Relaxed structures from a DFT study of gaseous BMe(NEtMe); name: (ethylmethylamido)(methyl)boron

They can include metastable forms and fragments. An ion may have rearranged or come apart. Learned potentials proposed many of the starting structures.

The neutral form of BMe(NEtMe) (1 B, 4 C, 11 H and 1 N atoms, doublet), relaxed in ωB97X-D3(BJ):
17
pbc="F F F"
B 0.597 1.133 -0.763
C 0.709 2.608 -0.227
H 1.507 2.687 0.534
H -0.234 2.922 0.257
H 0.934 3.341 -1.015
C -1.174 -1.893 -0.739
C 0.244 -1.334 -0.671
N 0.324 -0.015 -0.04
C 0.083 -0.017 1.401
H -1.177 -2.867 -1.254
H -1.831 -1.206 -1.296
H -1.608 -2.047 0.261
H 0.901 -2.032 -0.12
H 0.654 -1.233 -1.686
H 0.26 0.985 1.813
H 0.763 -0.726 1.904
H -0.953 -0.308 1.641

The cation of BMe(NEtMe) (1 B, 4 C, 11 H and 1 N atoms, charge +1, singlet), relaxed in ωB97X-D3(BJ):
17
pbc="F F F"
B 0.257 0.741 -0.594
C 1.103 1.929 -0.962
H 1 2.741 -0.224
H 0.748 2.313 -1.937
H 2.162 1.65 -1.076
C 0.824 -0.504 1.747
C -0.322 -1.073 0.927
N -0.517 -0.294 -0.323
C -1.6 -0.729 -1.23
H 0.624 0.538 2.051
H 1.777 -0.549 1.195
H 0.956 -1.089 2.668
H -1.273 -1.04 1.481
H -0.131 -2.116 0.632
H -2.558 -0.676 -0.693
H -1.644 -0.079 -2.114
H -1.405 -1.762 -1.549

The anion of BMe(NEtMe) (1 B, 4 C, 11 H and 1 N atoms, charge -1, singlet), relaxed in ωB97X-D3(BJ):
17
pbc="F F F"
B -0.222 0.98 -1.276
C -1.624 1.763 -1.076
H -1.724 2.162 -0.041
H -1.734 2.615 -1.763
H -2.494 1.091 -1.256
C 2.049 -0.644 0.871
C 1.169 -0.905 -0.355
N -0.062 -0.132 -0.376
C -1.01 -0.557 0.642
H 1.543 -0.913 1.814
H 2.306 0.427 0.912
H 2.985 -1.228 0.816
H 1.717 -0.625 -1.266
H 0.934 -1.991 -0.414
H -1.078 -1.663 0.686
H -2.014 -0.17 0.421
H -0.74 -0.212 1.661
